Relaxed structures: Pbcn Mo2C(010) on R-3c GaF3(01-12)

1 cell of Mo2C(010) on 1 of GaF3(01-12), with [100] along [2-1-10]; the film is strained by +2.3% and +0.0% in the plane and −1.2% along its normal. The learned potential PET-MAD placed the film on the substrate, for up to three pairs of terminations. DFT then relaxed up to 6 Å on each side of the interface, with the rest of the substrate held and the rest of the film rigid, and the same atoms of each slab alone.

The interface (8 C, 36 F, 12 Ga and 16 Mo atoms), relaxed in r2SCAN+rVV10:
72
Lattice="4.8291 0 0 0 5.2051 0 0 0 46.08" pbc="T T F"
F 1.796 4.509 6.735
F 4.035 0.238 8.011
F 3.488 2.786 7.953
Ga 2.459 4.38 8.344
Ga 4.826 1.753 8.683
F 1.561 0.807 8.949
F 0.973 3.287 8.96
F 3.027 4.224 10.208
F 4.108 1.61 10.368
F 1.517 2.462 11.574
F 0.891 5.069 11.569
Ga 2.425 4.059 12.014
Ga 0.007 1.45 12.091
F 3.293 0.453 12.531
F 3.95 3.056 12.531
F 0.657 1.268 13.816
F 1.757 3.871 13.816
F 3.293 2.083 15.101
F 3.95 4.686 15.101
Ga 0 1.087 15.582
Ga 2.415 3.69 15.582
F 1.536 0.091 16.063
F 0.879 2.693 16.063
F 4.172 0.906 17.348
F 3.072 3.508 17.348
F 1.536 1.721 18.633
F 0.879 4.324 18.633
Ga 0 0.725 19.114
Ga 2.415 3.327 19.114
F 3.95 2.331 19.595
F 3.293 4.934 19.595
F 0.657 0.543 20.88
F 1.757 3.146 20.88
F 3.293 1.359 22.164
F 3.95 3.961 22.164
Ga 0.005 0.363 22.583
Ga 2.429 2.958 22.708
F 0.884 1.943 23.123
F 1.511 4.561 23.133
F 4.102 0.172 24.301
F 2.999 2.8 24.506
F 1.622 0.975 25.718
F 0.911 3.555 25.683
Ga 0.053 5.197 25.926
F 4.1 1.599 26.542
Ga 2.416 2.572 26.474
F 3.323 4.327 26.651
F 0.564 4.866 27.733
C 2.419 2.614 28.631
Mo 3.725 4.155 29.055
Mo 1.207 1.073 29.163
C 2.52 0.002 30.298
Mo 3.751 1.78 30.3
Mo 1.206 3.498 30.386
Mo 1.318 0.9 31.891
C 0.043 2.62 31.884
Mo 3.646 4.359 31.899
C 0.066 0.033 33.346
Mo 3.671 1.744 33.36
Mo 1.289 3.51 33.36
Mo 1.248 0.913 34.881
C 2.48 2.624 34.87
Mo 3.715 4.333 34.881
C 2.48 0.019 36.314
Mo 3.719 1.744 36.325
Mo 1.24 3.498 36.322
Mo 1.361 0.913 37.883
C 0.064 2.62 37.903
Mo 3.598 4.329 37.884
Mo 3.62 1.555 39.072
Mo 1.337 3.682 39.073
C 0.069 0.019 39.396

The strained slab of Pbcn Mo2C(010) alone (8 C and 16 Mo atoms), relaxed in r2SCAN+rVV10:
24
Lattice="4.8291 0 0 0 5.2051 0 0 0 24" pbc="T T F"
C 2.494 2.604 6.747
Mo 1.206 1.056 7.032
Mo 3.782 4.153 7.031
C 2.494 0.002 8.195
Mo 3.798 1.704 8.194
Mo 1.189 3.506 8.195
Mo 1.355 0.86 9.797
C 0.079 2.604 9.753
Mo 3.633 4.349 9.797
C 0.08 0.002 11.232
Mo 3.685 1.731 11.239
Mo 1.303 3.477 11.239
Mo 1.261 0.894 12.768
C 2.493 2.605 12.757
Mo 3.728 4.314 12.768
C 2.493 0 14.2
Mo 3.733 1.726 14.211
Mo 1.254 3.48 14.209
Mo 1.374 0.895 15.77
C 0.078 2.601 15.789
Mo 3.611 4.31 15.771
Mo 3.633 1.536 16.958
Mo 1.35 3.663 16.959
C 0.083 0 17.283

The interface (8 C, 36 F, 12 Ga and 16 Mo atoms), relaxed in r2SCAN+rVV10:
72
Lattice="4.8291 0 0 0 5.2051 0 0 0 46.08" pbc="T T F"
F 1.796 4.509 6.715
F 3.488 2.786 7.933
F 4.035 0.238 7.991
Ga 2.459 4.38 8.324
Ga 4.826 1.753 8.662
F 1.561 0.807 8.928
F 0.973 3.287 8.939
F 3.027 4.224 10.188
F 4.108 1.61 10.347
F 0.891 5.069 11.548
F 1.517 2.462 11.553
Ga 2.425 4.059 11.993
Ga 0.007 1.45 12.07
F 3.293 0.453 12.511
F 3.95 3.056 12.511
F 0.657 1.268 13.796
F 1.757 3.871 13.796
F 3.293 2.083 15.081
F 3.95 4.686 15.081
Ga 0 1.087 15.562
Ga 2.415 3.69 15.562
F 1.536 0.091 16.042
F 0.879 2.693 16.042
F 4.172 0.906 17.327
F 3.072 3.508 17.327
F 1.536 1.721 18.612
F 0.879 4.324 18.612
Ga 0 0.725 19.093
Ga 2.415 3.327 19.093
F 3.95 2.331 19.574
F 3.293 4.934 19.574
F 0.657 0.543 20.859
F 1.757 3.146 20.859
F 3.293 1.359 22.144
F 3.95 3.961 22.144
Ga 0.007 0.365 22.578
Ga 2.425 2.955 22.666
F 0.877 1.96 23.073
F 1.528 4.566 23.101
F 4.125 0.273 24.307
F 2.974 2.709 24.474
F 0.746 3.504 25.467
F 1.516 0.963 25.695
Ga 4.817 5.132 25.97
Ga 2.238 2.647 26.315
F 3.185 4.343 26.39
F 4.109 1.556 26.81
F 0.486 4.644 27.698
Mo 3.549 1.888 28.88
Mo 1.653 3.595 29.049
C 2.689 0.144 29.075
C 0.164 2.709 30.256
Mo 1.476 1.064 30.55
Mo 3.766 4.39 30.558
Mo 3.795 1.847 31.874
Mo 1.435 3.613 31.895
C 0.202 0.133 31.957
Mo 1.407 1.015 33.425
C 2.624 2.728 33.435
Mo 3.833 4.442 33.431
C 2.62 0.124 34.914
Mo 3.847 1.831 34.916
Mo 1.392 3.624 34.913
Mo 1.426 1.018 36.435
C 0.204 2.729 36.402
Mo 3.811 4.439 36.439
Mo 3.802 1.833 37.859
Mo 1.442 3.632 37.852
C 0.204 0.127 37.953
Mo 1.644 1.006 39.221
Mo 3.588 4.457 39.221
C 2.617 2.732 39.417

The strained slab of Pbcn Mo2C(010) alone (8 C and 16 Mo atoms), relaxed in r2SCAN+rVV10:
24
Lattice="4.8291 0 0 0 5.2051 0 0 0 24" pbc="T T F"
C 2.7 0.119 6.699
Mo 3.627 1.857 6.885
Mo 1.773 3.585 6.886
C 0.285 2.721 8.147
Mo 1.528 1.025 8.314
Mo 3.87 4.418 8.313
Mo 3.881 1.822 9.713
Mo 1.517 3.62 9.713
C 0.284 0.118 9.762
Mo 1.484 1.005 11.247
Mo 3.913 4.438 11.248
C 2.699 2.721 11.257
C 2.698 0.118 12.731
Mo 3.925 1.824 12.733
Mo 1.471 3.618 12.731
C 0.282 2.723 14.22
Mo 1.504 1.011 14.253
Mo 3.89 4.433 14.256
Mo 3.881 1.827 15.677
Mo 1.521 3.625 15.669
C 0.283 0.121 15.771
Mo 1.723 0.999 17.039
Mo 3.667 4.451 17.038
C 2.695 2.725 17.234
